Relaxed structures from a DFT study of interstitial Ru in GaAlAs2 (P-4m2)

They can include metastable forms and reference structures, such as a clean host or a free molecule. Learned potentials proposed many of the starting structures, and made any amorphous part.

A periodic cell (Al24As48Ga24Ru, charge +2), relaxed in r2SCAN:
97
Lattice="8.0284 0 -11.3381 4.0142 12.0426 -5.6691 8.0284 4.0142 11.3381" pbc="T T T"
Al 10.028 10.067 -14.154
As 10.037 8.044 -12.765
As 14.053 12.044 -12.812
As 10.001 12.046 -12.741
Ga 8.059 4.025 -11.369
Ga 12.005 12.046 -11.36
Ga 12.024 8.014 -11.327
As 8.061 1.977 -9.917
As 8.037 6.011 -9.924
As 12.039 6.004 -9.905
As 8.021 10.04 -9.91
As 12.063 10.038 -9.937
As 16.038 14.042 -9.936
Al 6.016 1.984 -8.486
Al 10.03 6.046 -8.501
Al 6.021 10.012 -8.49
Al 10.046 10.025 -8.536
Al 14.056 10.04 -8.502
Al 10.037 2.112 -8.428
As 6.024 4.007 -7.097
As 6.029 8.003 -7.114
As 14.05 8.031 -7.094
As 10.031 8.053 -7.084
As 6.019 12.047 -7.053
As 10.126 12.044 -7.141
As 14.064 12.046 -7.094
As 10.038 4.076 -7.043
Ga 8.165 12.045 -5.764
Ga 8.008 4.033 -5.656
Ga 12.067 4.023 -5.651
Ga 4.049 8.023 -5.695
Ga 8.004 8.026 -5.69
Ga 12.045 8.03 -5.676
Ga 16.062 12.04 -5.669
Ga 12.088 12.046 -5.645
As 8.043 2.009 -4.268
As 4.019 6.034 -4.253
As 12.039 6.033 -4.25
As 16.04 10.038 -4.252
As 16.066 14.047 -4.251
As 4.003 2.016 -4.243
As 8.019 6.042 -4.235
As 12.032 10.03 -4.249
As 4.049 10.07 -4.245
As 7.997 10.073 -4.241
Ru 6.021 12.049 -4.244
As 12.033 14.059 -4.248
Al 6.027 2.023 -2.865
Al 14.047 6.051 -2.857
Al 18.053 10.071 -2.864
Al 10.034 2.008 -2.832
Al 6.012 6.003 -2.829
Al 10.036 6.027 -2.837
Al 6.022 9.935 -2.756
Al 14.044 10.034 -2.827
Al 10.046 10.065 -2.811
Al 10.044 14.028 -2.812
Al 14.051 14.055 -2.837
As 2.008 4.048 -1.452
As 13.957 4.014 -1.482
As 6.014 3.995 -1.413
As 10.019 4.019 -1.429
As 6.028 7.971 -1.368
As 10.027 8.037 -1.435
As 14.054 8.024 -1.409
As 10.074 12.048 -1.401
As 14.051 12.048 -1.43
Ga 15.915 4.015 -0.097
Ga 3.983 4.023 -0.025
Ga 8.024 4.022 0.002
Ga 12 4.016 0.018
Ga 8.057 8.025 0.028
Ga 12.035 8.039 -0.008
Ga 8.072 12.042 -0.019
Ga 12.081 12.048 0.025
Ga 16.045 12.046 -0.008
As 3.985 1.978 1.424
As 8.041 6.017 1.432
As 12.056 6.032 1.413
As 8.026 10.049 1.416
As 12.038 10.034 1.421
As 12.051 14.067 1.428
Al 6.03 6.027 2.833
Al 10.05 6.024 2.838
Al 14.049 10.009 2.81
Al 10.038 10.05 2.837
Al 10.027 14.024 2.803
As 6.012 4.014 4.234
As 10.028 4.015 4.242
As 10.023 8.036 4.236
As 10.046 12.058 4.258
Ga 8.024 4.016 5.655
Ga 12.005 4.019 5.684
Ga 8.027 8.032 5.668
Ga 12.024 8.037 5.651
As 8.03 6.015 7.087
Al 10.028 6.053 8.51

A periodic cell (Al24As48Ga24Ru, atomic moments summing to 1.8 μB), relaxed in r2SCAN:
97
Lattice="8.0284 0 -11.3381 4.0142 12.0426 -5.6691 8.0284 4.0142 11.3381" pbc="T T T"
As 10.032 8.029 -12.764
As 10.028 12.043 -12.761
As 14.049 12.044 -12.754
Ga 12.033 8.027 -11.335
Ga 12.032 12.043 -11.345
As 8.017 2.036 -9.908
As 8.03 6.023 -9.922
As 12.042 6.021 -9.917
As 8.031 10.032 -9.921
As 12.047 10.037 -9.922
As 16.055 14.047 -9.92
Al 10.038 2.06 -8.472
Al 10.036 6.026 -8.511
Al 10.04 10.023 -8.517
Al 14.052 10.036 -8.508
As 6.017 4.017 -7.094
As 10.037 4.044 -7.066
As 6.02 8.026 -7.099
As 10.037 8.028 -7.096
As 14.047 8.03 -7.096
As 6.021 12.043 -7.137
As 10.079 12.044 -7.118
As 14.057 12.042 -7.094
Ga 8.018 4.014 -5.665
Ga 12.053 4.017 -5.662
Ga 8.025 8.018 -5.685
Ga 12.041 8.03 -5.675
Ga 8.1 12.042 -5.72
Ga 12.064 12.043 -5.659
Ga 16.062 12.043 -5.674
As 4.015 2.008 -4.256
As 8.033 2.007 -4.251
As 4.016 6.017 -4.252
As 16.058 10.039 -4.253
Ru 6.023 12.043 -4.26
As 8.027 6.02 -4.249
As 12.039 6.027 -4.249
As 4.006 10.008 -4.238
As 8.041 10.005 -4.244
As 12.047 10.034 -4.248
As 16.053 14.047 -4.248
As 12.047 14.051 -4.246
Al 6.023 2.021 -2.849
Al 10.037 2.007 -2.835
Al 6.022 6.015 -2.84
Al 10.033 6.027 -2.836
Al 14.049 6.04 -2.847
Al 6.027 9.983 -2.801
Al 10.041 10.036 -2.833
Al 14.053 10.039 -2.84
Al 10.043 14.049 -2.83
Al 14.051 14.051 -2.834
Al 18.059 14.053 -2.832
As 2.006 4.019 -1.432
As 6.022 4.014 -1.426
As 10.027 4.017 -1.428
As 14.009 4.018 -1.449
As 6.023 7.998 -1.397
As 10.04 8.029 -1.42
As 14.048 8.035 -1.426
As 10.04 12.041 -1.428
As 14.048 12.043 -1.426
Ga 4.009 4.023 -0.013
Ga 8.024 4.013 -0.001
Ga 12.021 4.014 0.007
Ga 15.986 4.014 -0.048
Ga 8.04 8.023 0.009
Ga 12.043 8.025 -0.001
Ga 16.059 8.037 -0.014
Ga 8.038 12.041 -0.008
Ga 12.043 12.037 -0.004
Ga 16.055 12.042 -0.005
Ga 16.05 16.053 0
As 4.028 2.036 1.427
As 8.029 6.016 1.425
As 12.039 6.02 1.423
As 8.029 10.035 1.419
As 12.043 10.032 1.419
As 12.04 14.046 1.414
Al 6.02 6.021 2.832
Al 10.034 6.021 2.836
Al 14.044 6.019 2.839
Al 10.035 10.032 2.829
Al 14.052 10.033 2.827
Al 10.034 14.037 2.823
Al 14.048 14.04 2.823
As 6.025 4.017 4.247
As 10.034 4.016 4.247
As 10.032 8.03 4.244
As 10.038 12.037 4.24
Ga 8.028 4.017 5.668
Ga 8.023 8.033 5.663
Ga 12.04 8.029 5.663
Ga 12.045 12.033 5.66
As 8.026 6.027 7.083
Al 10.035 6.033 8.491
Al 10.037 10.041 8.495

A periodic cell (Al24As48Ga24Ru, charge -2), relaxed in r2SCAN:
97
Lattice="8.0284 0 -11.3381 4.0142 12.0426 -5.6691 8.0284 4.0142 11.3381" pbc="T T T"
Al 10.036 6.019 -14.154
Al 10.057 10.024 -14.153
As 10.065 12.033 -12.752
As 14.058 12.022 -12.771
As 10.049 8.025 -12.739
Ga 12.06 8.039 -11.303
Ga 8.056 12.041 -11.335
Ga 12.077 12.023 -11.327
As 8.08 6.018 -9.972
As 8.012 2.006 -9.933
As 12.106 6.028 -9.914
As 8.017 10.032 -9.922
As 12.044 10.041 -9.892
As 16.084 14.039 -9.915
Al 10.081 6.03 -8.565
Al 10.008 1.978 -8.52
Al 14.075 10.033 -8.508
Al 10.015 10.055 -8.513
Al 14.093 14.039 -8.483
Al 7.133 6.003 -7.685
As 10.191 3.961 -7.198
As 10.168 8.088 -7.162
As 5.993 3.916 -7.054
As 14.104 8.033 -7.088
As 5.997 8.1 -7.062
As 6.037 12.042 -7.083
As 14.069 12.031 -7.075
As 10.041 12.06 -7.095
Ru 9.068 5.985 -6.216
Ga 12.094 3.985 -5.705
Ga 12.086 8.055 -5.688
Ga 12.048 12.044 -5.669
Ga 16.076 12.033 -5.659
Ga 8.055 12.053 -5.659
Ga 7.983 3.907 -5.601
Ga 7.99 8.119 -5.621
As 3.979 6.016 -4.265
As 12.011 6.015 -4.28
As 12.05 14.057 -4.252
As 8.071 1.949 -4.199
As 4.018 2.005 -4.24
As 4.02 10.034 -4.247
As 12.067 10.045 -4.234
As 16.064 10.029 -4.231
As 8.075 10.079 -4.212
As 16.077 14.041 -4.23
As 7.942 6.067 -4.029
Al 2.018 2.007 -2.817
Al 6.036 2.021 -2.832
Al 5.928 6.013 -2.799
Al 10.021 6.04 -2.802
Al 14.023 6.029 -2.848
Al 6.042 10.015 -2.84
Al 10.069 10.044 -2.805
Al 14.061 10.041 -2.811
Al 10.05 14.041 -2.823
Al 14.056 14.043 -2.828
As 2.025 4.01 -1.404
As 6.003 4.006 -1.402
As 10.059 4.01 -1.416
As 14.049 4.012 -1.433
As 6.002 8.03 -1.409
As 10.08 8.043 -1.391
As 14.019 8.022 -1.417
As 10.069 12.047 -1.396
As 14.027 12.051 -1.407
Ga 4.027 4.007 0.047
Ga 8.034 4.021 -0.011
Ga 12.052 4.011 0.013
Ga 8.04 8.036 -0.022
Ga 16.043 8.033 -0.02
Ga 8.04 12.033 -0.01
Ga 16.042 12.035 -0.008
Ga 12.043 8.15 0.096
Ga 12.042 11.935 0.091
As 4.015 1.993 1.443
As 8.065 6.027 1.411
As 12.053 6.03 1.399
As 8.054 10.032 1.418
As 12.048 14.043 1.406
As 12.272 10.044 1.597
Al 6.068 6.028 2.832
Al 10.068 6.026 2.832
Al 14.037 6.003 2.826
Al 10.136 10.036 2.751
Al 10.057 14.036 2.838
Al 14.035 14.055 2.83
As 6.088 4.018 4.237
As 10.069 4.018 4.246
As 10.038 8.045 4.226
As 10.027 12.019 4.235
Ga 8.066 4.008 5.672
Ga 8.065 8.025 5.67
Ga 12.026 8.016 5.653
Ga 12.028 12.047 5.656
Ga 12.044 16.053 5.66
As 8.036 6.019 7.103

A periodic cell (Al24As48Ga24Ru, charge -1, atomic moments summing to 0.9 μB), relaxed in r2SCAN:
97
Lattice="8.0284 0 -11.3381 4.0142 12.0426 -5.6691 8.0284 4.0142 11.3381" pbc="T T T"
As 10.024 12.038 -12.77
As 14.027 12.01 -12.764
As 9.965 8.024 -12.706
Ga 8.107 3.862 -11.373
Ga 12.017 8.03 -11.346
Ga 12.02 12.024 -11.34
Ga 7.983 7.843 -11.19
As 8.017 1.93 -9.883
As 8.222 5.77 -9.912
As 12.099 6.014 -9.936
As 7.98 10.034 -9.88
As 12.029 10.026 -9.908
As 16.037 14.025 -9.892
Al 6.146 6.102 -8.665
Al 6.009 2.033 -8.479
Al 10.038 1.982 -8.496
Al 10.146 5.934 -8.477
Al 10.003 9.994 -8.508
Al 14.044 10.034 -8.506
As 6.03 4.095 -7.143
As 10.049 7.98 -7.108
As 14.053 8.029 -7.093
As 6.013 8.066 -7.143
As 10.032 12.011 -7.089
As 14.04 12.041 -7.089
As 10.061 3.962 -7.049
As 6.002 12.124 -7.031
Ga 4.037 4.013 -5.694
Ga 8.008 4.009 -5.684
Ga 8.018 8.009 -5.715
Ga 12.042 8.009 -5.671
Ga 8.033 12.04 -5.657
Ga 12.035 12.027 -5.66
Ga 16.049 12.038 -5.665
Ga 12.054 3.986 -5.637
Ga 20.037 16.007 -5.634
As 4.026 1.99 -4.279
As 8.008 1.996 -4.258
As 8.024 6.015 -4.256
As 8.025 10.013 -4.264
As 4.012 6.004 -4.247
As 12.049 6.007 -4.234
As 3.993 9.98 -4.237
As 12.047 10.013 -4.241
As 16.046 10.042 -4.238
As 12.043 14.042 -4.244
As 16.043 14.044 -4.243
Al 6.01 1.976 -2.839
Al 10.007 2.005 -2.835
Al 6.021 6.01 -2.841
Al 10.026 6.013 -2.838
Al 14.06 6.015 -2.824
Al 6.015 10.008 -2.849
Al 10.027 10.008 -2.85
Al 14.051 10.024 -2.803
Al 18.057 10.062 -2.83
Al 14.046 14.027 -2.813
Al 18.041 14.026 -2.816
As 2.046 4.006 -1.473
As 9.938 12.05 -1.473
As 6.027 3.994 -1.437
As 10.029 4.01 -1.419
As 14.028 4.014 -1.398
As 6.014 8.015 -1.419
As 10.044 8.016 -1.421
As 14.086 8.007 -1.404
As 14.024 12.027 -1.421
Ga 11.887 12.088 -0.08
Ga 4.023 4.006 -0.018
Ga 8.023 4.002 -0.002
Ga 12.028 4.016 0.019
Ga 8.029 8.015 -0.003
Ga 12.068 8.041 0.004
Ga 7.981 12.026 0.018
Ga 16.049 16.015 -0.002
As 4.012 2.012 1.42
As 8.058 6.01 1.424
As 12.046 6.026 1.426
As 8.032 10.017 1.429
As 12.048 10.056 1.4
Ru 13.844 12.278 1.384
As 11.966 14.151 1.457
Al 6.014 2.04 2.821
Al 6.051 6.027 2.825
Al 10.055 6.016 2.847
Al 10.061 10.039 2.828
Al 10.006 14.053 2.861
Al 13.997 14.195 2.897
As 6.01 4.031 4.245
As 10.036 8.032 4.245
As 10.027 4.003 4.25
As 10.029 12.036 4.251
Ga 12.053 12.009 5.643
Ga 8.014 4.04 5.663
Ga 8.033 8.05 5.67
As 8.027 6.045 7.083
Al 10.052 6.029 8.465

A periodic cell (Al24As48Ga24Ru, charge +1, atomic moments summing to 0.9 μB), relaxed in r2SCAN:
97
Lattice="8.0284 0 -11.3381 4.0142 12.0426 -5.6691 8.0284 4.0142 11.3381" pbc="T T T"
Al 10.053 10.073 -14.168
As 10.052 8.041 -12.786
As 10.035 12.045 -12.737
As 14.05 12.042 -12.702
Ga 8.063 4.008 -11.365
Ga 12.027 8.011 -11.325
Ga 12.021 12.043 -11.304
As 8.071 1.982 -9.917
As 8.039 6.008 -9.934
As 12.031 5.998 -9.91
As 8.04 10.019 -9.943
As 12.044 10.021 -9.91
As 16.056 14.053 -9.904
Al 6.038 1.979 -8.498
Al 10.027 6.03 -8.499
Al 10.033 10.014 -8.518
Al 14.052 10.035 -8.499
Al 10.031 2.051 -8.4
As 6.027 12.042 -7.195
As 6.038 4.006 -7.112
As 6.03 8.022 -7.13
As 10.02 8.035 -7.078
As 14.038 8.027 -7.096
As 10.096 12.039 -7.127
As 14.06 12.044 -7.088
As 10.036 4.054 -7.046
Ga 8.088 12.033 -5.797
Ga 8.012 4.026 -5.653
Ga 12.06 4.016 -5.65
Ga 4.06 8.04 -5.687
Ga 7.995 8.033 -5.68
Ga 12.034 8.023 -5.671
Ga 16.068 12.044 -5.669
Ga 12.072 12.041 -5.649
As 4.024 2.021 -4.272
As 4.026 6.033 -4.261
As 16.046 10.035 -4.257
Ru 6.021 12.044 -4.253
As 8.028 2.019 -4.236
As 8.016 6.038 -4.236
As 12.036 6.026 -4.243
As 12.028 10.027 -4.246
As 4.065 10.072 -4.246
As 7.989 10.061 -4.24
As 12.028 14.052 -4.242
As 16.073 14.051 -4.248
Al 14.05 6.046 -2.855
Al 6.015 2.026 -2.844
Al 10.035 2.011 -2.824
Al 6.012 6.008 -2.824
Al 10.029 6.026 -2.832
Al 14.045 10.03 -2.836
Al 10.024 10.06 -2.823
Al 10.021 14.016 -2.823
Al 14.053 14.048 -2.841
Al 6.025 9.989 -2.729
As 2.009 4.023 -1.468
As 13.995 4.021 -1.463
As 6.004 4.003 -1.401
As 10.026 4.019 -1.419
As 6.026 7.985 -1.373
As 10.025 8.037 -1.43
As 14.059 8.026 -1.413
As 10.036 12.038 -1.4
As 14.053 12.04 -1.435
Ga 3.972 4 -0.013
Ga 8.022 4.016 0.005
Ga 12.02 4.02 0.015
Ga 8.048 8.024 0.03
Ga 12.039 8.032 -0.01
Ga 8.05 12.04 0.034
Ga 12.058 12.033 -0.005
Ga 16.066 12.029 -0.031
As 3.97 1.967 1.427
As 8.037 6.013 1.437
As 12.061 6.03 1.42
As 8.041 10.033 1.444
As 12.043 10.031 1.415
As 12.036 14.046 1.397
Al 6.019 6.018 2.831
Al 10.052 6.021 2.837
Al 10.052 10.044 2.848
Al 14.056 10.019 2.808
Al 10.043 14.035 2.822
Al 14.053 14.023 2.779
As 6.007 4.003 4.229
As 10.034 4.011 4.238
As 10.035 8.031 4.242
As 10.056 12.055 4.263
Ga 8.021 4.01 5.644
Ga 12.049 8.039 5.641
Ga 12.027 4.012 5.667
Ga 8.02 8.035 5.654
As 8.017 6.022 7.06
Al 10.034 6.046 8.445
Al 10.036 10.056 8.472
Ga 7.977 4.02 11.205

A periodic cell (Al12As24Ga12Ru, charge -2), relaxed in r2SCAN:
49
Lattice="-4.0142 -8.0284 -5.6691 4.0142 -8.0284 5.6691 -8.0284 4.0142 5.6691" pbc="T T T"
Al -5.963 -6.079 -2.847
As -5.982 -4.064 -1.456
As -1.95 -12.057 -1.431
As -6.046 -8.085 -1.428
As -1.988 -4.105 -1.437
As -2.187 -8.097 -1.323
Ga -8.026 -4.063 -0.078
Ga -3.95 -12.075 -0.006
Ga -3.986 -4.074 0.002
Ga 0.006 -4.043 0.007
Ga 0.006 -0.063 0.026
Ga -4.123 -8.039 0.122
As -8.055 -6.078 1.292
As -8.042 -2.03 1.256
As 0.079 -14.116 1.443
As 0.028 -10.06 1.402
As 0.001 -6.067 1.41
As -4.048 -2.066 1.433
As -4.02 -10.092 1.467
As -4.086 -6.025 1.495
As 0.04 -2.059 1.457
Al -1.965 -10.073 2.824
Al -2.007 -6.042 2.815
Al -6.128 -2.175 2.828
Al -2.007 -2.061 2.827
Al 2.007 -10.106 2.852
Al -6.015 -10.041 2.888
Al 1.993 -6.051 2.851
Al -9.933 -5.974 2.867
Al -6.163 -5.881 2.884
Al -9.898 -2.173 2.869
Ru -7.934 -4.022 3.095
As -6.054 -12.097 4.209
As -1.986 -8.052 4.222
As 2.017 -8.079 4.247
As -6.036 -7.987 4.206
As -6.057 -0.11 4.195
As -1.956 -4.055 4.271
As -5.758 -4 4.376
Ga -4.025 -8.017 5.603
Ga -7.987 -4.046 5.595
Ga -4.067 -0.088 5.608
Ga -7.984 -8.091 5.694
Ga 0.01 -8.097 5.682
Ga -3.866 -4.06 5.833
As -3.98 -6.109 7.146
As 0.036 -6.07 7.091
As -3.991 -2.009 7.149
Al -1.97 -6.104 8.524

A periodic cell (Al12As24Ga12Ru, charge -2), relaxed in r2SCAN:
49
Lattice="-4.0142 -8.0284 -5.6691 4.0142 -8.0284 5.6691 -8.0284 4.0142 5.6691" pbc="T T T"
Al -2.08 -10.049 -2.902
Al -6.122 -6.02 -2.908
Al -2.063 -6.006 -2.883
As -6.018 -8.048 -1.602
As -2.072 -12.055 -1.488
As -1.961 -8.031 -1.506
As -6.097 -4.046 -1.453
As -2.047 -4.005 -1.482
Ga -3.97 -8.083 -0.189
Ga -4.082 -4.011 -0.105
Ga -0.104 -12.033 -0.026
Ga -0.01 -8.01 0.007
Ga -8.077 -4.008 0.018
Ga -6.954 -8.037 0.68
As -4.122 -2.026 1.341
As -0.078 -14.038 1.391
As -0.07 -10.028 1.416
As -8.081 -5.969 1.444
As -0.083 -5.99 1.392
As -8.058 -2.001 1.429
As -0.089 -2.045 1.372
As -4.06 -10.323 1.497
As -4.066 -5.78 1.491
Ru -4.889 -8.052 2.001
Al -2.117 -2.03 2.732
Al -2.078 -10.067 2.828
Al 1.959 -10.027 2.798
Al -2.075 -5.972 2.809
Al 1.928 -6.033 2.787
Al -6.12 -10.061 2.882
Al -6.104 -5.966 2.88
Al -6.068 -1.941 2.877
As -2.111 -8.016 4.193
As 1.939 -8.03 4.221
As -2.086 -3.983 4.214
As -6.069 -12.048 4.283
As -6.045 -3.977 4.28
As -5.906 0.006 4.309
As -6.078 -7.985 4.355
Ga -7.996 -0.001 5.546
Ga -0.077 -8.038 5.631
Ga -0.084 -4.051 5.563
Ga -4.067 -8.003 5.719
Ga 3.957 -8.039 5.663
Ga -4.05 -4 5.685
As -0.094 -6.028 7.024
As -4.036 -5.987 7.111
As -4.088 -2.059 7.126
Al -2.05 -6.065 8.556

A periodic cell (Al12As24Ga12Ru, charge -2), relaxed in r2SCAN:
49
Lattice="-4.0142 -8.0284 -5.6691 4.0142 -8.0284 5.6691 -8.0284 4.0142 5.6691" pbc="T T T"
Al -6.145 -6.18 -2.915
As -1.939 -12.024 -1.481
As -6.031 -4.115 -1.532
As -1.968 -4.049 -1.475
As -1.946 -8.03 -1.432
As -5.905 -8.015 -1.31
Ga -3.996 -11.919 -0.151
Ga -4.027 -4.141 -0.15
Ga -7.98 -8.031 -0.015
Ga -11.971 -4.036 -0.028
Ga -7.968 -3.999 -0.014
Ga -3.9 -8.02 0.076
Ga -0.053 -3.999 0.082
As -3.995 -2.157 1.219
As 0 -14.089 1.424
As -3.954 -10.049 1.431
As 0.063 -10.047 1.404
As -7.978 -6.003 1.41
As -3.961 -6.007 1.448
As 0.028 -6.047 1.446
As -7.928 -2.02 1.44
As -0.033 -1.977 1.465
Ru -3.987 0.002 2.71
Al -5.975 -10.074 2.841
Al -1.947 -10.074 2.83
Al -9.998 -6 2.789
Al -5.986 -6.006 2.848
Al -9.981 -2.035 2.783
Al -5.837 -1.899 2.821
Al -2.144 -1.859 2.802
Al -1.968 -6.014 2.868
As -5.95 -12.105 4.214
As -1.977 -8.054 4.223
As -5.976 -8.044 4.24
As 2.05 -8.047 4.241
As -5.94 -3.974 4.22
As -2.017 -3.939 4.169
As -6.067 -0.017 4.378
Ga -7.946 -4.014 5.639
Ga -7.989 -8.065 5.676
Ga -3.962 -8.05 5.684
Ga 0.031 -8.041 5.689
Ga -3.951 -4.055 5.681
As 0.01 -5.885 6.861
As -3.907 -6.053 7.113
As -3.959 -2.03 7.084
Al -1.813 -6.152 8.486
Al -5.942 -6.026 8.486
Al -5.962 -2.034 8.499

A periodic cell (Al12As24Ga12Ru, charge -1, atomic moments summing to 0.8 μB), relaxed in r2SCAN:
49
Lattice="-4.0142 -8.0284 -5.6691 4.0142 -8.0284 5.6691 -8.0284 4.0142 5.6691" pbc="T T T"
Al -2.017 -9.983 -2.784
Al -5.978 -5.941 -2.807
Al -2.124 -5.901 -2.764
As -2.061 -12.028 -1.459
As -5.995 -7.978 -1.418
As -2.036 -7.961 -1.424
As -6.25 -4.007 -1.397
As -1.659 -3.943 -1.419
Ga -4.017 -12.028 0.04
Ga -7.992 -7.997 0.008
Ga -4.007 -8.002 0.032
Ga -0.026 -7.97 -0.027
Ga -4.01 -3.964 -0.026
Ga -8.14 -3.975 0.137
As -0.028 -13.998 1.331
As -0.012 -10.039 1.302
As -3.965 -10.013 1.439
As -4 -5.968 1.422
As -4.03 -1.985 1.447
As -8.042 -6.017 1.475
As 0.012 -6.039 1.485
As -8.1 -1.96 1.487
As 0.003 -1.94 1.487
Al -5.981 -10.028 2.829
Al -5.997 -5.984 2.84
Al -1.929 -10.081 2.881
Al 1.928 -10.037 2.863
Al -2.017 -6.008 2.87
Al -6.05 -1.973 2.851
Al -2.027 -1.972 2.87
Ru 0.126 -11.952 3.229
As -5.987 -8.011 4.211
As 1.966 -8.019 4.245
As -6.05 -12.025 4.261
As -2.012 -8.03 4.255
As -6.022 -3.981 4.253
As -2 -3.99 4.263
As -5.99 0.027 4.282
Ga -8.04 -8.012 5.549
Ga 3.967 -8.028 5.648
Ga -4.014 -8.008 5.693
Ga -0.021 -8.002 5.696
Ga -4.009 -4.001 5.681
Ga -7.89 0.027 5.847
As -4.053 -5.985 7.104
As 0.003 -6.01 7.122
As -3.992 -1.987 7.099
Al -2.029 -6.001 8.517
Al -6 -2.01 8.521

A periodic cell (Al12As24Ga12Ru, charge -1, atomic moments summing to 0.8 μB), relaxed in r2SCAN:
49
Lattice="-4.0142 -8.0284 -5.6691 4.0142 -8.0284 5.6691 -8.0284 4.0142 5.6691" pbc="T T T"
Al -6.108 -5.957 -2.809
As -1.938 -12.084 -1.451
As -5.995 -8.021 -1.452
As -1.959 -8.064 -1.433
As -1.927 -4.062 -1.42
As -5.828 -3.931 -1.261
Ga -7.966 -8.084 0.01
Ga -3.988 -8.065 -0.04
Ga -7.989 -4.103 0.012
Ga -3.839 -4.099 0.109
Ga -0.086 -0.028 0.104
As -4.008 -10.099 1.338
As 0.039 -10.092 1.417
As -7.97 -6.08 1.437
As 0.054 -6.067 1.415
As -7.993 -2.063 1.427
As 0.033 -2.071 1.449
As -0.024 -14.06 1.489
As -3.954 -6.119 1.459
As -3.969 -2.053 1.455
Al -2.014 -10.172 2.797
Al -9.974 -6.059 2.832
Al -1.946 -6.083 2.846
Al -10 -2.044 2.823
Al -5.945 -10.113 2.857
Al -5.975 -6.066 2.861
Al -5.994 -2.035 2.852
Al -1.968 -2.024 2.859
Ru -3.885 -12.265 3.104
As -2.019 -8.119 4.187
As 2.015 -8.083 4.231
As -1.999 -4.054 4.211
As -5.94 -0.01 4.236
As -5.961 -8.079 4.255
As -5.972 -4.049 4.257
As -6.127 -12.003 4.359
Ga -0.023 -8.185 5.583
Ga 0.037 -4.09 5.585
Ga -7.974 -8.088 5.672
Ga -3.964 -8.062 5.699
Ga -7.985 -4.074 5.673
Ga -3.965 -4.08 5.698
Ga -7.945 -0.042 5.655
As 0.03 -6.12 6.915
As -3.902 -6.066 7.142
As -3.948 -2.062 7.096
Al -5.961 -6.075 8.492
Al -5.961 -2.053 8.494
Al -1.823 -5.975 8.558

A periodic cell (Al12As24Ga12Ru, charge +1, net moment 1 μB), relaxed in HSE06:
49
Lattice="-4.0142 -8.0284 -5.6691 4.0142 -8.0284 5.6691 -8.0284 4.0142 5.6691" pbc="T T T"
Al -5.965 -6.081 -2.829
Al -1.985 -10.081 -2.693
Al -1.952 -5.975 -2.705
As -5.923 -4.031 -1.47
As -6.019 -8.02 -1.364
As -1.968 -12.094 -1.348
As -1.985 -8.022 -1.348
As -1.956 -3.968 -1.348
Ga -7.947 -4.027 -0.144
Ga -4.003 -12.049 0.028
Ga -4.013 -8.025 0.049
Ga -3.979 -4.012 0.049
As 0.039 -10.057 1.432
As -3.987 -10.042 1.436
As -8.082 -5.985 1.428
Ru -10.017 -4.017 1.421
As -8.053 -2.054 1.405
As 0.103 -14.095 1.456
As -4.02 -6.014 1.455
As 0.012 -6.002 1.452
As -3.995 -2.006 1.454
As 0.064 -1.953 1.469
Al -6.01 -10.015 2.801
Al -1.974 -10.022 2.831
Al -6.043 -5.971 2.842
Al -6.027 -2.052 2.843
Al -2.002 -6.022 2.86
Al -1.982 -1.969 2.88
As -6.008 -12.051 4.152
As -6.019 -8.015 4.199
As 1.973 -8.037 4.215
As -1.975 -4.006 4.246
As -6.027 -0.016 4.21
As -1.995 -8.038 4.263
As -6.003 -4.012 4.282
Ga -4.039 -8.045 5.637
Ga -7.95 -8.054 5.687
Ga 0.001 -8.04 5.695
Ga -7.985 -4.008 5.72
Ga -3.977 -4.014 5.674
Ga -7.955 0.027 5.708
Ga -4.061 0.012 5.659
As -3.989 -6.046 7.07
As 0.053 -6.035 7.098
As -4.011 -1.993 7.08
Al -1.976 -6.056 8.465
Al -5.98 -6.041 8.497
Al -6 -1.994 8.506
Ga -4.045 -4.021 11.22

A periodic cell (Al12As24Ga12Ru, net moment 2 μB), relaxed in HSE06:
49
Lattice="-4.0142 -8.0284 -5.6691 4.0142 -8.0284 5.6691 -8.0284 4.0142 5.6691" pbc="T T T"
Al -1.998 -10.087 -2.793
Al -6.022 -6.037 -2.832
Al -2.002 -5.969 -2.797
As -2.011 -12.069 -1.398
As -6.022 -8.03 -1.419
As -1.992 -8.023 -1.422
As -5.981 -4.011 -1.444
As -2 -3.987 -1.399
Ga -7.967 -4.022 -0.06
Ga -4.008 -8.029 -0.005
Ga -3.999 -4.01 0.026
As -0.005 -14.025 1.431
As -4.012 -10.035 1.417
As 0.006 -10.034 1.417
As -8.019 -6.054 1.421
As -4.009 -6.023 1.424
As 0.005 -6.018 1.422
Ru -10.038 -4.016 1.401
As -8.018 -1.991 1.423
As -4.015 -2.003 1.43
As -0.009 -2.025 1.442
Al -6.021 -10.03 2.821
Al -2.003 -10.022 2.823
Al -6.017 -6.019 2.833
Al -2 -6.018 2.834
Al -6.021 -2.018 2.843
Al -2.01 -2.003 2.852
As -6.034 -12.049 4.191
As -6.027 -8.031 4.23
As -2.012 -8.026 4.24
As 1.968 -8.03 4.225
As -6.012 -4.02 4.244
As -2.006 -4.017 4.247
As -6.024 -0.008 4.237
Ga 3.948 -8.03 5.624
Ga -8.015 -8.024 5.667
Ga -4.027 -8.033 5.651
Ga -0.02 -8.031 5.679
Ga -8.007 -4.009 5.671
Ga -4.008 -4.024 5.672
Ga -0.009 -4.021 5.683
Ga -8.01 0.003 5.677
Ga -4.024 -0.016 5.657
As -4.018 -6.034 7.08
As -0.003 -6.031 7.095
As -4.017 -2.016 7.084
Al -6.018 -6.027 8.493
Al -2.013 -6.042 8.494
Al -6.018 -2.002 8.495
